Relaxed point defects in BeCl2 (Ibam)

Each is one defect in a periodic cell, named by the atoms that it adds and removes. Nearby atoms may have rearranged, and its site needn't be the most stable one. Unless it was free, the lattice is the bulk crystal's, which may come from another functional.

Li in place of one Be atom (Be15Cl32Li, charge +1), relaxed in r2SCAN+rVV10:
48
Lattice="0 0 10.4077 0 9.6937 5.2039 -10.3104 0 5.2039" pbc="T T T"
Cl -1.047 1.206 2.732
Be -5.173 0.077 3.913
Cl -3.714 5.885 5.149
Cl -9.213 0.845 5.241
Cl -1.466 3.753 5.206
Cl -4.109 1.138 5.266
Be -5.245 0.013 6.512
Be -7.725 4.835 6.52
Be -2.595 4.842 6.479
Li -0.289 9.172 6.606
Cl -3.702 3.741 7.778
Cl -8.825 3.758 7.832
Cl -6.619 5.961 7.792
Cl -1.508 5.967 7.782
Cl -6.335 1.055 7.866
Cl -1.02 1.237 7.869
Cl -4.023 8.643 7.876
Be -2.595 4.834 9.076
Be -7.715 4.878 9.112
Be -10.212 0.16 9.179
Cl -4.03 1.029 10.375
Cl -1.488 3.708 10.35
Cl -6.605 3.781 10.405
Cl -3.682 5.926 10.394
Cl -8.803 5.989 10.42
Cl -6.36 8.676 10.362
Cl -9.123 1.257 10.498
Cl -1.127 8.821 10.488
Be -2.58 4.786 11.673
Be -7.714 4.865 11.715
Be -10.24 0.174 11.758
Cl -1.469 5.873 12.949
Cl -6.236 1.148 12.975
Cl -3.668 3.682 12.982
Cl -8.829 3.759 12.997
Cl -6.597 5.92 13.037
Cl -4.15 8.55 12.956
Cl -9.098 8.509 13.429
Be -7.73 4.824 14.313
Be -2.563 4.798 14.272
Be -5.192 9.619 14.325
Be -0.061 9.608 14.322
Cl -1.385 8.429 15.201
Cl -6.657 3.708 15.625
Cl -8.853 5.906 15.62
Cl -6.24 8.551 15.68
Be -5.13 9.684 16.928
Cl -9.191 8.621 18.163

Li in place of one Be atom (Be15Cl32Li, atomic moments summing to 0.8 μB), relaxed in r2SCAN+rVV10:
48
Lattice="0 0 10.4077 0 9.6937 5.2039 -10.3104 0 5.2039" pbc="T T T"
Cl -1.029 1.168 2.724
Be -5.178 0.059 3.911
Cl -9.249 0.904 5.22
Cl -4.12 1.146 5.246
Cl -1.477 3.748 5.194
Cl -3.727 5.884 5.153
Be -5.226 0.017 6.517
Be -7.736 4.827 6.525
Be -2.605 4.838 6.469
Li -0.23 9.155 6.585
Cl -8.823 3.749 7.847
Cl -3.693 3.74 7.784
Cl -6.63 5.954 7.802
Cl -1.511 5.958 7.768
Cl -6.315 1.077 7.853
Cl -1.055 1.22 7.853
Cl -4.031 8.648 7.854
Be -2.589 4.839 9.078
Be -7.718 4.868 9.124
Be -10.2 0.106 9.173
Cl -4.051 1.084 10.383
Cl -1.482 3.715 10.352
Cl -6.604 3.778 10.419
Cl -3.669 5.94 10.39
Cl -8.807 5.981 10.428
Cl -6.323 8.647 10.381
Cl -9.14 1.24 10.491
Cl -1.12 8.78 10.487
Be -5.131 0.011 11.715
Be -2.577 4.797 11.67
Be -7.712 4.864 11.725
Be -10.263 0.16 11.757
Cl -6.246 1.135 12.984
Cl -3.669 3.691 12.972
Cl -8.83 3.765 13.007
Cl -6.613 5.936 13.045
Cl -1.474 5.88 12.956
Cl -4.117 8.578 12.972
Cl -9.081 8.494 13.397
Be -7.739 4.837 14.328
Be -2.581 4.809 14.273
Be -0.102 9.609 14.327
Be -5.174 9.657 14.32
Cl -1.349 8.39 15.229
Cl -6.665 3.709 15.627
Cl -8.848 5.916 15.642
Cl -6.225 8.562 15.66
Cl -9.199 8.637 18.177
